Relaxed structures: P63/mmc AuSn(10-10) on C2/c SrAl4O7(100)

2 cells of AuSn(10-10) on 1 of SrAl4O7(100), with [0001] along [001]; the film is strained by +4.0% and −0.9% in the plane and −2.2% along its normal. The learned potential PET-MAD placed the film on the substrate, for up to three pairs of terminations. DFT then relaxed up to 6 Å on each side of the interface, with the rest of the substrate held and the rest of the film rigid, and the same atoms of each slab alone.

The interface (24 Al, 16 Au, 42 O, 16 Sn and 6 Sr atoms), relaxed in r2SCAN+rVV10:
104
Lattice="5.5341 0 0 0 9.0115 0 0 0 46.08" pbc="T T F"
O 3.358 8.813 6.667
Sr 4.38 6.594 6.957
O 5.155 2.238 7.635
O 3.278 4.504 7.628
Al 4.396 0.752 7.766
O 0.365 4.993 7.789
Al 2.046 8.602 7.924
Al 4.732 3.768 8.246
O 2.351 6.946 8.273
Al 1.942 5.258 8.411
O 0.226 8.619 8.382
O 2.951 0.815 8.841
O 4.585 3.908 10.082
O 1.818 4.798 10.123
Al 0.209 8.197 10.268
Al 2.981 0.793 10.571
O 5.219 6.613 10.741
Al 0.226 4.976 10.935
O 4.569 0.251 11.018
Al 3.043 3.896 11.018
O 1.743 8.633 10.988
O 2.549 2.282 11.285
Sr 0.548 1.714 12.508
O 0.548 4.277 12.508
O 3.315 4.734 12.508
Sr 3.315 7.298 12.508
O 2.1 0.35 13.994
Al 3.673 3.968 14.028
Al 0.906 5.043 14.028
O 4.867 8.661 13.994
O 4.215 2.335 14.073
O 1.448 6.676 14.073
Al 3.674 0.784 14.612
Al 0.907 8.228 14.612
O 2.083 4.002 14.886
O 4.85 5.009 14.886
O 3.581 0.504 16.379
O 0.814 8.508 16.379
Al 1.991 3.722 16.653
Al 4.758 5.29 16.653
Al 1.992 0.538 17.237
O 1.449 2.171 17.192
O 4.216 6.841 17.192
Al 4.759 8.474 17.237
O 3.564 4.156 17.271
O 0.797 4.856 17.271
O 5.116 0.229 18.757
Sr 5.116 2.792 18.757
Sr 2.349 6.22 18.757
O 2.349 8.783 18.757
O 3.141 2.205 20.057
O 1.104 4.231 20.242
Al 2.614 0.589 20.257
O 3.917 4.881 20.275
Al 5.42 8.528 20.325
O 0.441 6.895 20.472
Al 2.69 3.711 20.725
Al 5.465 5.316 20.968
O 3.826 8.667 21.147
O 1.067 0.57 21.19
O 2.698 3.745 22.467
O 5.443 4.919 22.818
Al 3.684 8.236 22.868
Al 0.909 0.736 23.016
O 3.252 6.572 23.075
Al 3.651 4.936 23.385
Al 1.212 3.768 23.485
O 5.259 8.547 23.491
O 0.464 2.273 23.591
O 2.382 0.05 23.663
Sr 1.185 6.944 24.453
O 2.24 4.662 24.66
Sn 3.808 0.28 26.273
Sn 3.77 4.709 26.349
Au 5.256 2.472 27.427
Au 2.473 2.496 27.475
Au 2.485 7.001 27.478
Au 5.248 7.03 27.468
Sn 1.107 0.251 28.49
Sn 1.11 4.74 28.509
Sn 3.884 2.444 29.957
Sn 3.876 6.942 29.988
Au 2.437 4.697 31.021
Au 2.438 0.199 31.056
Au 5.227 0.188 31.077
Au 5.223 4.683 31.112
Sn 1.037 2.44 32.213
Sn 1.037 6.946 32.213
Sn 3.805 0.185 33.562
Sn 3.805 4.691 33.562
Au 2.423 2.439 34.724
Au 5.191 2.439 34.723
Au 2.423 6.945 34.724
Au 5.191 6.945 34.723
Sn 1.038 0.187 35.783
Sn 1.038 4.693 35.783
Sn 3.81 2.443 37.288
Sn 3.81 6.948 37.288
Au 2.429 0.192 38.292
Au 5.184 0.189 38.297
Au 2.429 4.698 38.292
Au 5.184 4.695 38.297
Sn 1.041 2.445 39.356
Sn 1.041 6.951 39.356

The strained slab of P63/mmc AuSn(10-10) alone (16 Au and 16 Sn atoms), relaxed in r2SCAN+rVV10:
32
Lattice="5.5341 0 0 0 9.0115 0 0 0 25.92" pbc="T T F"
Sn 3.264 0.114 6.459
Sn 3.265 4.62 6.459
Au 1.876 2.367 7.557
Au 4.654 2.367 7.558
Au 1.876 6.872 7.556
Au 4.654 6.874 7.558
Sn 0.499 0.114 8.551
Sn 0.498 4.62 8.551
Sn 3.264 2.36 10.044
Sn 3.264 6.866 10.044
Au 1.868 0.107 11.135
Au 4.661 0.107 11.132
Au 1.868 4.613 11.135
Au 4.661 4.613 11.132
Sn 0.497 2.36 12.275
Sn 0.497 6.865 12.275
Sn 3.265 0.105 13.625
Sn 3.265 4.61 13.625
Au 1.883 2.359 14.786
Au 4.651 2.359 14.786
Au 1.883 6.865 14.786
Au 4.651 6.865 14.786
Sn 0.498 0.107 15.846
Sn 0.498 4.613 15.846
Sn 3.27 2.362 17.351
Sn 3.27 6.868 17.351
Au 1.889 0.111 18.354
Au 4.645 0.109 18.36
Au 1.889 4.617 18.354
Au 4.645 4.614 18.36
Sn 0.501 2.365 19.419
Sn 0.501 6.87 19.419
